Relaxed point defects in SrBi6P4O20 (P-1)

Each is one defect in a periodic cell, named by the atoms that it adds and removes. Nearby atoms may have rearranged, and its site needn't be the most stable one. Unless it was free, the lattice is the bulk crystal's, which may come from another functional.

O in place of one P atom (Bi18O61P11Sr3, charge -1), loosely relaxed in r2SCAN:
93
Lattice="-3.5701 -3.878 -8.6553 -7.5216 -3.164 8.6174 -9.8454 7.0768 -0.0111" pbc="T T T"
Sr -3.601 -3.85 -8.586
O -12.112 1.48 -7.311
O -3.597 -2.931 -6.113
O -9.921 -0.481 -5.986
Bi -5.993 -2.674 -5.799
O -8.227 -2.298 -5.645
O -9.829 2.23 -5.523
O -12.736 0.48 -5.059
Bi -8.636 0.755 -4.468
Bi -11.803 2.454 -4.152
Bi -15.622 0.715 -3.841
O -7.68 2.783 -3.614
O -14.343 3.19 -3.455
O -10.472 0.963 -3.185
O -9.332 -1.616 -3.134
O -2.325 -1.503 -3.019
Bi -11.533 -1.085 -2.871
Bi -4.551 -0.973 -2.892
O -7.627 -3.42 -2.801
O -10.483 3.732 -2.692
O -13.921 -1.005 -2.519
O -6.981 -1.007 -2.477
P -8.108 -2.038 -2.296
O -10.025 -4.962 -2.19
P -11.443 -4.362 -2.171
P -10.969 5.103 -2.184
O -12.543 1.76 -2.132
O -5.84 1.991 -2.146
P -7.252 2.619 -2.126
O -14.194 2.984 -2.112
O -15.639 1.081 -1.71
O -11.467 -2.968 -1.509
O -7.242 4.016 -1.472
O -4.273 -2.951 -1.43
O -8.199 1.671 -1.392
O -18.429 -0.37 -0.911
O -11.334 -0.358 -0.88
O -4.456 -0.316 -0.895
Bi -17.512 1.68 -0.863
O -8.461 -2.069 -0.804
O -15.401 -2.006 -0.778
Bi -10.619 1.791 -0.825
Bi -3.636 1.721 -0.741
O -11.304 5.047 -0.703
Sr -13.959 0.181 -0.182
Sr -6.959 -0.065 -0.028
Bi -17.34 -1.724 0.718
Bi -10.353 -1.734 0.69
O -12.474 2.131 0.692
O -5.536 2.053 0.686
O -9.756 -4.983 0.752
O -9.504 0.328 0.84
O -16.566 0.373 0.824
O -2.569 0.391 0.909
Bi -3.19 -1.793 1.138
O -12.723 -1.625 1.287
O -13.629 -4.002 1.386
O -16.45 3.018 1.385
O -5.676 -1.697 1.48
O -9.59 3.054 1.494
P -13.657 -2.597 2.016
O -8.093 -2.066 2.011
O -15.086 -2.004 2.012
O -10.904 5.188 2.015
P -6.675 -2.691 2.091
P -9.547 4.467 2.095
P -10.022 -5.033 2.248
P -12.831 2.046 2.188
P -5.878 2.019 2.18
O -14.003 1.055 2.318
O -6.996 0.978 2.37
O -13.198 3.428 2.739
O -10.513 -3.665 2.774
Bi -16.401 1.14 2.781
Bi -9.387 1.132 2.791
O -11.642 1.471 2.992
O -18.602 1.647 3.031
O -10.364 -0.949 3.098
O -3.316 -0.887 3.258
O -13.261 -2.732 3.514
O -6.375 -2.86 3.603
Bi -9.184 -2.44 4.186
Bi -12.272 -0.678 4.299
Bi -5.342 -0.72 4.322
O -8.302 -0.329 4.999
O -11.083 -2.165 5.418
O -14.175 4.779 5.39
O -12.708 2.409 5.547
Bi -15.081 2.706 5.782
O -11.104 0.494 5.893
O -17.355 2.977 6.248
P -11.505 1.883 6.392
O -8.8 -1.457 7.225

O in place of one P atom (Bi18O61P11Sr3, charge -3), loosely relaxed in r2SCAN:
93
Lattice="-3.5701 -3.878 -8.6553 -7.5216 -3.164 8.6174 -9.8454 7.0768 -0.0111" pbc="T T T"
O -12.112 1.47 -7.332
O -3.56 -2.949 -6.111
O -9.919 -0.451 -6.021
Bi -5.969 -2.687 -5.783
O -8.213 -2.252 -5.661
O -9.743 2.234 -5.633
O -12.74 0.478 -5.07
Bi -8.607 0.767 -4.494
Bi -12.015 2.415 -3.939
Bi -15.556 0.83 -3.838
O -7.749 2.799 -3.582
O -14.433 3.032 -3.437
O -17.714 0.967 -3.286
O -10.327 1.033 -3.232
O -9.336 -1.539 -3.138
O -2.308 -1.419 -3.021
O -7.651 -3.365 -2.856
Bi -11.615 -0.833 -2.87
Bi -4.576 -1.109 -2.795
O -13.974 -1.038 -2.605
O -10.686 3.692 -2.497
O -6.984 -0.975 -2.442
P -8.132 -1.998 -2.317
O -10.023 -4.92 -2.202
P -11.447 -4.322 -2.191
O -12.533 1.257 -2.2
O -5.864 2.044 -2.151
P -7.282 2.654 -2.104
P -11.018 5.146 -2.129
O -14.703 3.121 -1.986
O -15.688 0.891 -1.709
O -11.505 -2.959 -1.507
O -7.286 4.053 -1.468
O -4.168 -2.82 -1.449
O -8.188 1.7 -1.329
O -18.442 -0.305 -0.922
O -4.457 -0.263 -0.854
Bi -17.458 1.694 -0.89
O -15.39 -2.052 -0.82
O -8.46 -2.075 -0.817
O -11.228 -0.432 -0.812
Bi -10.617 1.704 -0.803
Bi -3.611 1.747 -0.78
O -11.355 5.254 -0.652
Sr -13.956 0.162 -0.226
Sr -11.07 -6.966 0.015
Sr -6.96 -0.061 -0.001
O -12.476 2.102 0.65
Bi -10.318 -1.809 0.665
O -5.534 2.064 0.671
O -9.732 -4.943 0.781
Bi -17.304 -1.692 0.78
O -16.552 0.424 0.808
O -9.465 0.293 0.867
O -2.544 0.413 0.909
Bi -3.215 -1.754 1.067
O -12.671 -1.631 1.238
O -13.577 -4.009 1.337
O -16.407 3.044 1.39
O -5.677 -1.658 1.516
O -9.595 3.048 1.495
P -13.627 -2.599 1.947
O -15.044 -1.999 1.89
O -8.084 -2.074 2.023
O -10.906 5.187 2.017
P -6.664 -2.68 2.113
P -9.55 4.468 2.079
P -12.835 2.038 2.151
P -5.87 2.043 2.163
P -10 -5.028 2.277
O -14.002 1.039 2.284
O -6.985 1.005 2.372
O -13.201 3.418 2.682
O -10.523 -3.68 2.817
Bi -16.397 1.133 2.793
Bi -9.398 1.101 2.816
O -11.645 1.452 2.948
O -10.372 -0.956 3.123
O -18.574 1.68 3.053
O -3.321 -0.852 3.238
O -13.264 -2.726 3.452
O -6.36 -2.855 3.621
Bi -9.216 -2.449 4.247
Bi -12.284 -0.715 4.298
Bi -5.345 -0.685 4.307
O -8.298 -0.315 4.974
O -11.107 -2.174 5.442
O -12.755 2.311 5.504
Bi -15.024 2.751 5.777
O -11.094 0.46 5.854
O -17.324 2.894 6.245
P -11.537 1.846 6.344
O -8.793 -1.476 7.167

O in place of one P atom (Bi18O61P11Sr3, charge -5), loosely relaxed in r2SCAN:
93
Lattice="-3.5701 -3.878 -8.6553 -7.5216 -3.164 8.6174 -9.8454 7.0768 -0.0111" pbc="T T T"
O -12.119 1.446 -7.286
P -9.431 -1.828 -6.427
O -3.489 -2.897 -6.223
O -9.894 -0.453 -5.912
Bi -5.863 -2.855 -5.728
O -8.201 -2.296 -5.641
O -9.67 2.259 -5.629
O -6.988 -4.753 -5.274
O -12.641 0.333 -5.063
Bi -8.56 0.768 -4.478
O -14.399 2.664 -4.441
Bi -15.631 0.804 -4.05
Bi -11.991 2.413 -4.033
O -7.749 2.831 -3.531
O -13.899 3.458 -3.317
O -17.793 0.94 -3.218
O -10.268 0.994 -3.196
O -9.353 -1.615 -3.115
O -2.314 -1.408 -2.913
Bi -11.626 -0.803 -2.899
O -7.621 -3.368 -2.766
O -14.011 -1.024 -2.607
Bi -4.601 -1.456 -2.511
O -10.65 3.694 -2.527
O -7.034 -0.956 -2.384
P -8.155 -2.004 -2.259
O -12.501 1.245 -2.276
O -10.031 -4.893 -2.131
P -11.459 -4.316 -2.131
O -5.901 2.049 -2.063
P -7.307 2.67 -2.05
P -10.992 5.122 -2.093
O -15.577 1.244 -1.885
O -11.551 -2.966 -1.434
O -7.333 4.056 -1.395
O -8.229 1.706 -1.301
Bi -17.408 1.739 -0.979
O -4.39 -2.784 -0.927
O -18.378 -0.32 -0.903
O -8.498 -2.064 -0.764
O -15.395 -1.952 -0.78
O -11.233 -0.419 -0.822
Bi -10.619 1.703 -0.822
O -4.454 -0.213 -0.637
Bi -3.534 1.748 -0.62
O -11.322 5.169 -0.608
Sr -13.977 0.275 -0.34
Sr -11.036 -6.978 0.049
Sr -6.986 -0.005 0.034
O -9.667 -4.829 0.748
Bi -10.37 -1.809 0.683
O -12.478 2.096 0.668
O -5.551 2.136 0.731
Bi -3.469 -1.836 0.757
Bi -17.271 -1.679 0.782
O -16.471 0.426 0.765
O -9.497 0.281 0.893
O -2.438 0.405 0.919
O -12.711 -1.6 1.197
O -13.522 -4.001 1.334
O -16.426 3.08 1.416
O -9.469 2.969 1.462
O -5.751 -1.607 1.56
P -13.615 -2.599 1.933
O -15.061 -2.064 1.902
O -8.136 -2.067 2.061
P -9.52 4.374 2.107
O -10.913 4.967 2.088
P -9.946 -4.966 2.234
P -6.718 -2.654 2.152
O -13.978 0.918 2.244
P -12.879 2.006 2.158
O -6.998 1.026 2.408
O -13.408 3.327 2.68
O -10.501 -3.652 2.822
Bi -9.432 1.099 2.837
Bi -16.33 1.153 2.752
O -11.665 1.521 2.985
O -18.535 1.716 3.027
O -10.422 -0.952 3.174
O -13.235 -2.688 3.436
O -6.392 -2.826 3.653
Bi -9.302 -2.452 4.339
Bi -5.374 -0.663 4.337
Bi -12.304 -0.77 4.42
O -8.317 -0.308 5.038
O -11.13 -2.192 5.519
O -12.807 2.224 5.566
Bi -15.032 2.741 5.795
O -11.083 0.455 5.963
O -17.317 2.901 6.304
P -11.55 1.85 6.379
O -8.786 -1.502 7.211

O in place of one P atom (Bi18O61P11Sr3, charge +2, atomic moments summing to 0.9 μB), loosely relaxed in r2SCAN:
93
Lattice="-3.5701 -3.878 -8.6553 -7.5216 -3.164 8.6174 -9.8454 7.0768 -0.0111" pbc="T T T"
O -12.241 1.455 -7.575
O -3.745 -2.722 -6.732
O -9.864 -0.493 -6.002
Bi -5.899 -2.711 -5.88
O -8.2 -2.348 -5.604
O -12.601 0.563 -5.255
O -10.065 2.165 -5.345
O -5.896 0.286 -4.961
Bi -8.661 0.695 -4.458
Bi -11.952 2.593 -4.475
Bi -15.515 0.869 -4.421
O -13.938 3.034 -4.271
O -7.771 2.766 -3.538
O -17.466 1.045 -3.184
O -9.353 -1.661 -3.092
O -2.421 -1.418 -3.098
Bi -4.661 -1.055 -2.871
O -10.806 3.637 -2.908
O -10.406 0.834 -2.787
O -11.832 1.249 -2.776
O -7.561 -3.352 -2.703
Bi -11.585 -1.213 -2.662
O -7.06 -0.885 -2.411
O -13.929 -0.966 -2.33
P -11.079 5.051 -2.343
P -8.123 -1.986 -2.23
O -9.965 -5.028 -2.07
P -11.379 -4.385 -2.141
O -5.872 2.078 -2.091
P -7.289 2.704 -2.069
O -14.166 2.824 -1.565
O -15.079 1.812 -1.469
O -11.434 -3.055 -1.355
O -4.79 -3.049 -1.178
O -8.197 1.835 -1.191
O -18.386 -0.271 -0.975
O -4.468 -0.37 -0.86
O -15.497 -2.056 -0.781
Bi -17.598 1.859 -0.842
O -11.38 4.984 -0.842
O -8.483 -2.044 -0.737
O -11.428 -0.401 -0.681
Bi -3.694 1.733 -0.727
Bi -10.469 1.742 -0.521
Sr -6.983 -0.051 0.038
Sr -13.977 -0.02 0.088
Bi -17.44 -1.757 0.469
O -9.452 -4.757 0.692
O -5.511 1.978 0.718
Bi -10.348 -1.769 0.791
Bi -3.371 -1.73 0.767
O -16.555 0.356 0.798
O -2.617 0.371 0.817
O -12.536 2.095 0.761
O -9.493 0.336 0.919
O -13.767 -3.976 1.413
O -9.541 2.971 1.448
O -12.713 -1.666 1.538
O -5.681 -1.705 1.465
O -16.494 3.02 1.552
P -9.559 4.428 1.936
O -10.987 5.005 1.976
P -10.048 -4.994 2.072
O -8.066 -2.021 2.143
O -15.121 -1.916 2.138
P -13.729 -2.634 2.157
P -6.654 -2.643 2.197
P -5.848 1.981 2.22
P -12.836 2.062 2.266
O -6.988 0.965 2.427
O -14.05 1.117 2.466
O -10.417 -3.689 2.78
Bi -16.39 1.123 2.756
O -13.189 3.463 2.813
Bi -9.335 1.087 2.931
O -18.856 1.285 2.932
O -11.636 1.487 3.039
O -10.35 -0.917 3.198
O -3.31 -0.89 3.186
O -6.255 -2.761 3.689
Bi -9.221 -2.42 4.317
Bi -12.32 -0.673 4.356
Bi -5.238 -0.615 4.372
O -8.114 -0.237 5.023
O -11.217 -2.229 5.421
O -12.678 2.471 5.536
Bi -14.906 2.888 5.64
O -11.081 0.544 5.848
O -17.377 2.786 6.054
P -11.525 1.913 6.391
O -8.83 -1.512 7.067
O -14.757 0.989 7.103
Sr -7.555 -3.189 8.381

O in place of one P atom (Bi18O61P11Sr3, charge -2, atomic moments summing to 0.9 μB), loosely relaxed in r2SCAN:
93
Lattice="-3.5701 -3.878 -8.6553 -7.5216 -3.164 8.6174 -9.8454 7.0768 -0.0111" pbc="T T T"
Sr -3.587 -3.831 -8.593
O -12.118 1.458 -7.337
O -3.578 -2.966 -6.1
O -9.907 -0.466 -6.029
Bi -5.969 -2.671 -5.803
O -8.207 -2.269 -5.668
O -9.765 2.204 -5.6
O -6.863 -4.737 -5.384
O -12.712 0.427 -5.092
Bi -8.556 0.721 -4.512
Bi -11.823 2.347 -4.058
Bi -15.591 0.766 -3.795
O -7.736 2.768 -3.604
O -17.726 0.939 -3.261
O -14.339 3.236 -3.339
O -9.343 -1.621 -3.15
O -10.27 0.988 -3.241
O -2.378 -1.511 -2.979
Bi -4.597 -0.967 -2.885
Bi -11.619 -0.858 -2.865
O -7.596 -3.384 -2.824
O -13.977 -1.008 -2.561
O -10.632 3.673 -2.553
O -7.009 -0.953 -2.489
P -8.12 -2.013 -2.323
O -12.48 1.259 -2.26
O -10.017 -4.913 -2.191
P -11.451 -4.331 -2.183
O -5.852 2.022 -2.173
P -7.27 2.634 -2.125
P -11.039 5.097 -2.129
O -14.237 3.127 -1.969
O -15.645 1.085 -1.685
O -11.521 -2.963 -1.51
O -7.261 4.041 -1.497
O -4.584 -2.778 -1.326
O -8.18 1.697 -1.335
O -18.453 -0.328 -0.914
O -4.481 -0.254 -0.899
O -8.437 -2.071 -0.819
O -15.418 -2.034 -0.814
O -11.234 -0.433 -0.811
Bi -17.506 1.702 -0.849
Bi -10.61 1.703 -0.819
Bi -3.625 1.744 -0.776
O -11.363 5.128 -0.646
Sr -13.962 0.155 -0.204
Sr -6.95 -0.074 -0.016
O -12.496 2.128 0.647
Bi -10.308 -1.803 0.656
O -5.526 2.049 0.664
O -9.742 -4.978 0.793
Bi -17.331 -1.711 0.767
O -16.565 0.401 0.813
O -9.451 0.285 0.854
O -2.556 0.403 0.906
Bi -3.199 -1.777 1.148
O -13.576 -4.005 1.344
O -12.658 -1.628 1.256
O -16.421 3.029 1.42
O -5.674 -1.675 1.531
O -9.595 3.029 1.463
O -15.031 -1.987 1.904
P -13.616 -2.595 1.957
O -8.085 -2.081 2.045
O -10.9 5.164 2.028
P -6.662 -2.687 2.135
P -9.546 4.438 2.069
P -12.833 2.042 2.152
P -5.865 2.027 2.157
P -10.011 -5.052 2.29
O -14 1.046 2.293
O -6.977 0.988 2.365
O -13.189 3.42 2.714
O -10.525 -3.7 2.83
Bi -16.399 1.117 2.795
Bi -9.369 1.106 2.794
O -11.637 1.451 2.936
O -10.355 -0.955 3.115
O -18.586 1.643 3.067
O -13.253 -2.728 3.465
O -6.364 -2.853 3.646
Bi -9.187 -2.439 4.222
Bi -12.269 -0.675 4.264
Bi -5.336 -0.678 4.341
O -8.295 -0.337 4.975
O -11.095 -2.145 5.418
O -12.744 2.407 5.517
O -11.121 0.494 5.843
Bi -15.082 2.741 5.785
O -17.384 2.906 6.251
P -11.543 1.871 6.356
O -8.791 -1.484 7.177

O in place of one P atom (Bi18O61P11Sr3, charge -4, atomic moments summing to 0.9 μB), loosely relaxed in r2SCAN:
93
Lattice="-3.5701 -3.878 -8.6553 -7.5216 -3.164 8.6174 -9.8454 7.0768 -0.0111" pbc="T T T"
Sr -13.407 3.22 -8.548
O -12.082 1.435 -7.29
P -9.461 -1.819 -6.458
O -3.539 -2.968 -6.124
O -9.913 -0.439 -5.951
Bi -5.96 -2.752 -5.822
O -8.232 -2.267 -5.652
O -9.682 2.227 -5.596
O -6.936 -4.711 -5.286
O -12.67 0.376 -5.053
Bi -8.508 0.715 -4.509
Bi -11.75 2.32 -4.087
Bi -15.625 0.835 -3.99
O -14.798 3.04 -3.913
O -7.739 2.78 -3.558
O -13.704 3.501 -3.27
O -17.753 0.944 -3.242
O -10.219 0.965 -3.229
O -9.348 -1.613 -3.114
O -2.297 -1.39 -2.893
Bi -11.621 -0.845 -2.857
O -7.645 -3.384 -2.743
Bi -4.595 -1.363 -2.552
O -13.982 -1.023 -2.578
O -10.616 3.688 -2.583
O -7.028 -0.968 -2.39
P -8.157 -2.01 -2.252
O -12.45 1.245 -2.275
O -10.026 -4.912 -2.149
P -11.452 -4.331 -2.144
O -5.885 2.023 -2.098
P -7.292 2.647 -2.074
P -10.977 5.099 -2.103
O -15.582 1.211 -1.819
O -11.535 -2.975 -1.448
O -7.292 4.049 -1.446
O -8.215 1.713 -1.293
O -4.398 -2.781 -1.005
O -18.379 -0.33 -0.911
Bi -17.429 1.73 -0.932
O -8.497 -2.055 -0.755
O -15.406 -1.993 -0.803
O -11.217 -0.43 -0.8
Bi -10.633 1.704 -0.781
O -4.49 -0.217 -0.705
Bi -3.566 1.763 -0.712
O -11.309 5.07 -0.614
Sr -13.976 0.247 -0.303
Sr -7.002 -0.021 0.037
Bi -10.35 -1.81 0.709
Bi -3.455 -1.835 0.721
O -12.472 2.088 0.664
O -5.563 2.12 0.706
O -9.71 -4.956 0.793
Bi -17.283 -1.694 0.753
O -16.496 0.413 0.788
O -2.507 0.401 0.843
O -9.502 0.294 0.908
O -12.696 -1.583 1.204
O -13.568 -3.971 1.252
O -16.442 3.06 1.425
O -5.733 -1.634 1.538
O -9.56 3.006 1.496
P -13.62 -2.587 1.902
O -15.053 -2.013 1.893
O -8.12 -2.062 2.064
P -9.534 4.423 2.109
O -10.875 5.128 2.087
P -6.705 -2.663 2.15
P -12.866 2.022 2.161
P -9.981 -5.048 2.287
O -14.004 0.979 2.251
O -7.018 1.031 2.395
O -13.316 3.376 2.672
O -10.498 -3.704 2.841
Bi -16.347 1.143 2.769
Bi -9.437 1.102 2.856
O -11.676 1.474 2.983
O -18.563 1.635 3.072
O -10.406 -0.971 3.165
O -13.239 -2.74 3.399
O -6.373 -2.833 3.65
Bi -9.275 -2.466 4.325
Bi -5.343 -0.658 4.34
Bi -12.303 -0.782 4.373
O -8.317 -0.319 5.026
O -11.128 -2.203 5.502
O -12.776 2.319 5.539
Bi -15.03 2.746 5.786
O -11.109 0.476 5.889
O -17.305 2.888 6.334
P -11.547 1.865 6.357
O -8.788 -1.506 7.202

Sr in place of one O atom (Bi18O59P12Sr4, charge +2), loosely relaxed in r2SCAN:
93
Lattice="-3.5701 -3.878 -8.6553 -7.5216 -3.164 8.6174 -9.8454 7.0768 -0.0111" pbc="T T T"
O -12.212 1.551 -7.231
Bi -6.391 -3.242 -6.666
P -9.485 -1.684 -6.403
O -3.626 -2.779 -6.093
O -8.186 -2.25 -5.78
O -9.991 -0.493 -5.573
O -9.802 2.239 -5.442
O -5.699 0.212 -5.196
O -12.753 0.512 -4.983
Bi -5.118 -1.911 -4.433
Bi -8.59 0.764 -4.344
Bi -15.669 0.868 -4.182
Bi -11.679 2.496 -4.189
O -14.629 2.982 -3.449
O -2.194 -1.529 -3.169
O -17.616 1.025 -3.109
O -10.474 1.025 -3.07
O -9.11 -1.387 -3.029
Bi -11.412 -1.088 -2.812
O -7.672 -3.418 -2.658
O -13.849 -0.887 -2.458
O -10.477 3.691 -2.542
P -15.031 -1.849 -2.352
O -6.648 -1.137 -2.446
P -7.934 -1.971 -2.209
P -10.941 5.122 -2.21
P -7.232 2.728 -2.071
O -10.059 -5.101 -2.037
P -11.422 -4.352 -2.034
O -12.834 1.997 -2.022
O -5.83 2.062 -2.016
P -14.22 2.658 -1.969
Sr -4.052 -0.819 -1.788
O -15.241 1.615 -1.469
O -11.275 -2.938 -1.43
O -8.189 1.735 -1.371
O -7.23 4.111 -1.395
O -14.232 3.917 -1.11
O -15.392 -2.019 -0.854
O -18.367 -0.32 -0.847
O -11.306 -0.316 -0.832
Bi -10.435 1.744 -0.799
O -11.485 5.262 -0.766
O -8.282 -1.91 -0.718
Bi -17.538 1.774 -0.706
Sr -10.991 -6.977 -0.089
Sr -13.899 -0.008 -0.035
Sr -6.899 0.071 0.08
O -4.185 0.494 0.137
Bi -17.39 -1.718 0.724
O -9.615 -5.057 0.758
Bi -10.211 -1.707 0.75
O -16.49 0.365 0.837
O -12.566 2.299 0.83
O -5.727 2.66 0.8
O -9.432 0.394 0.852
Bi -13.175 4.567 1.018
O -13.702 -4.056 1.208
O -5.608 -1.851 1.279
O -12.674 -1.742 1.298
O -16.579 2.995 1.475
O -9.491 3.046 1.542
P -13.67 -2.702 1.945
O -15.068 -2.057 2.021
O -7.995 -1.911 2.039
P -6.652 -2.658 2.079
O -11.027 4.983 2.115
P -9.562 4.445 2.173
P -9.915 -5.031 2.255
O -6.967 1.069 2.324
P -12.84 1.942 2.323
O -13.933 0.891 2.381
O -10.297 -3.613 2.703
Bi -16.345 1.113 2.82
Bi -9.292 1.134 2.838
O -13.336 3.299 2.918
O -18.568 1.493 3.039
O -11.592 1.463 3.033
O -10.311 -0.943 3.097
O -3.549 -1.077 3.184
O -6.237 -2.765 3.574
Bi -9.177 -2.419 4.323
Bi -12.197 -0.771 4.287
Bi -5.395 -0.715 4.482
O -15.136 -0.26 5.067
O -8.245 -0.309 5.127
O -11.014 -2.08 5.48
O -12.667 2.611 5.553
O -11.088 0.663 5.713
Bi -14.975 2.806 5.812
O -17.27 2.933 6.292
O -8.866 -1.325 7.401
Bi -11.341 -0.718 7.873

Sr in place of one O atom (Bi18O59P12Sr4, charge +4), loosely relaxed in r2SCAN:
93
Lattice="-3.5701 -3.878 -8.6553 -7.5216 -3.164 8.6174 -9.8454 7.0768 -0.0111" pbc="T T T"
O -12.189 1.516 -7.282
O -3.56 -2.904 -6.263
Bi -6.199 -3.085 -6.089
O -9.791 -0.486 -6.045
O -8.224 -2.395 -5.575
O -9.828 2.237 -5.552
O -12.709 0.452 -5.04
Bi -8.624 0.758 -4.418
Bi -11.719 2.525 -4.26
Bi -4.255 -1.288 -4.135
Bi -15.63 0.815 -4.101
O -7.575 2.767 -3.574
O -14.611 2.948 -3.639
O -10.54 1.02 -3.172
O -2.311 -1.698 -3.136
O -9.197 -1.386 -3.097
O -17.562 1.015 -3.059
Bi -11.45 -1.032 -2.945
O -10.37 3.672 -2.761
O -7.662 -3.335 -2.653
O -13.89 -0.953 -2.447
P -10.942 5.016 -2.27
P -8.05 -1.917 -2.193
O -6.849 -0.961 -2.247
O -10.058 -5.065 -2.058
P -11.401 -4.309 -2.09
O -12.83 2.202 -2.058
P -7.242 2.662 -2.064
P -14.24 2.863 -2.121
O -5.812 2.038 -1.981
O -11.317 -2.886 -1.509
O -4.415 -2.828 -1.478
O -15.223 1.859 -1.466
O -8.24 1.727 -1.354
O -7.268 4.064 -1.423
Sr -4.733 -0.474 -1.068
O -11.375 -0.285 -0.934
O -15.188 -2.299 -0.773
O -18.461 -0.283 -0.809
Bi -17.554 1.832 -0.756
Bi -10.559 1.846 -0.817
O -11.288 4.93 -0.774
O -8.55 -1.953 -0.733
Sr -13.933 0.164 -0.102
Sr -7.459 0.049 0.286
Bi -10.473 -1.727 0.564
O -2.885 0.042 0.627
O -9.69 -4.831 0.661
O -5.505 1.807 0.729
Bi -17.454 -1.642 0.818
O -16.484 0.404 0.783
O -12.455 2.226 0.847
O -9.739 0.399 0.924
Bi -12.89 4.761 1.019
O -13.728 -3.992 1.233
O -12.735 -1.657 1.248
O -5.719 -1.654 1.173
O -16.461 3.06 1.401
O -9.579 3.029 1.495
P -13.694 -2.61 1.952
P -6.609 -2.597 2.008
O -15.071 -1.968 2.043
P -9.933 -5.071 2.132
O -8.055 -1.986 2.071
P -9.537 4.418 2.129
O -10.974 5.066 2.111
P -5.866 1.95 2.227
O -13.987 0.956 2.347
P -12.844 1.965 2.322
O -7.042 1.012 2.529
O -10.449 -3.745 2.835
Bi -16.312 1.172 2.761
Bi -9.494 1.139 2.919
O -18.546 1.547 2.892
O -13.253 3.336 2.911
O -3.434 -1.115 3.191
O -10.353 -0.962 3.25
O -11.691 1.402 3.152
O -13.216 -2.911 3.403
O -6.174 -2.69 3.496
Bi -8.992 -2.331 4.183
Bi -12.296 -0.831 4.385
Bi -5.342 -0.702 4.486
O -8.213 -0.318 5.059
O -11.261 -2.54 5.374
O -12.7 2.422 5.73
O -10.993 0.506 5.777
Bi -15.014 2.772 5.899
O -17.401 2.962 6.188
P -11.422 1.884 6.353
O -8.887 -1.241 7.339
Bi -11.092 -0.636 7.965
Sr -7.589 -3.124 8.537

Sr in place of one O atom (Bi18O59P12Sr4, charge +3, atomic moments summing to 0.8 μB), loosely relaxed in r2SCAN:
93
Lattice="-3.5701 -3.878 -8.6553 -7.5216 -3.164 8.6174 -9.8454 7.0768 -0.0111" pbc="T T T"
O -12.22 1.523 -7.269
Bi -6.463 -3.217 -6.594
P -9.472 -1.697 -6.365
O -3.495 -2.941 -6.127
O -8.156 -2.209 -5.69
O -9.983 -0.478 -5.588
O -9.808 2.258 -5.463
O -12.764 0.54 -4.996
Bi -4.794 -1.736 -4.604
Bi -8.58 0.784 -4.35
Bi -15.68 0.875 -4.152
Bi -11.693 2.502 -4.195
O -14.568 3.119 -3.484
O -2.326 -1.639 -3.139
O -17.636 1.005 -3.103
O -10.474 1.037 -3.08
O -9.091 -1.346 -3.04
Bi -11.388 -1.073 -2.858
O -7.714 -3.415 -2.635
O -13.849 -0.888 -2.484
O -10.493 3.683 -2.507
P -15.022 -1.854 -2.351
O -6.639 -1.133 -2.408
P -7.932 -1.954 -2.206
P -11.014 5.099 -2.204
P -7.208 2.715 -2.051
O -10.092 -5.139 -2.02
P -11.438 -4.365 -2.029
O -12.847 2.007 -2.038
O -5.817 2.025 -1.968
P -14.221 2.7 -2.022
Sr -4.188 -0.83 -1.713
O -15.271 1.633 -1.605
O -11.26 -2.936 -1.48
O -8.194 1.738 -1.367
O -7.203 4.099 -1.376
O -14.252 3.89 -1.068
O -11.274 -0.318 -0.864
O -15.351 -2.048 -0.846
O -18.39 -0.317 -0.834
Bi -10.42 1.769 -0.817
O -8.317 -1.879 -0.717
Bi -17.527 1.782 -0.736
O -11.515 5.257 -0.744
Sr -10.998 -6.982 -0.108
Sr -13.884 0.051 -0.09
Sr -6.955 0.093 0.118
O -3.984 0.45 0.225
O -9.609 -4.972 0.747
Bi -10.227 -1.7 0.678
Bi -17.397 -1.703 0.756
O -16.468 0.367 0.807
O -12.541 2.299 0.849
O -5.683 2.56 0.824
O -9.43 0.382 0.859
Bi -13.147 4.515 0.99
O -13.714 -4.023 1.21
O -12.706 -1.7 1.248
O -5.646 -1.798 1.284
O -16.468 2.985 1.439
O -9.517 3.031 1.559
P -13.691 -2.648 1.916
O -15.093 -2.03 2.012
O -8.047 -2.032 2.045
P -6.644 -2.675 2.066
O -11.045 4.991 2.092
P -9.88 -5.061 2.235
P -9.579 4.446 2.159
P -12.824 1.937 2.342
O -13.912 0.881 2.372
O -6.925 1.038 2.402
O -10.505 -3.747 2.796
Bi -16.298 1.119 2.797
Bi -9.312 1.12 2.851
O -13.319 3.291 2.938
O -18.497 1.617 3.032
O -10.321 -0.961 3.106
O -11.583 1.453 3.061
O -3.577 -1.056 3.204
O -13.233 -2.892 3.399
O -6.233 -2.77 3.565
Bi -9.186 -2.428 4.311
Bi -12.195 -0.776 4.3
Bi -5.436 -0.735 4.497
O -8.286 -0.382 5.131
O -15.092 -0.267 5.082
O -11.049 -2.151 5.469
O -12.674 2.608 5.577
O -11.079 0.645 5.732
Bi -15.008 2.784 5.839
O -17.381 2.948 6.239
O -8.894 -1.288 7.444
Bi -11.277 -0.669 7.871
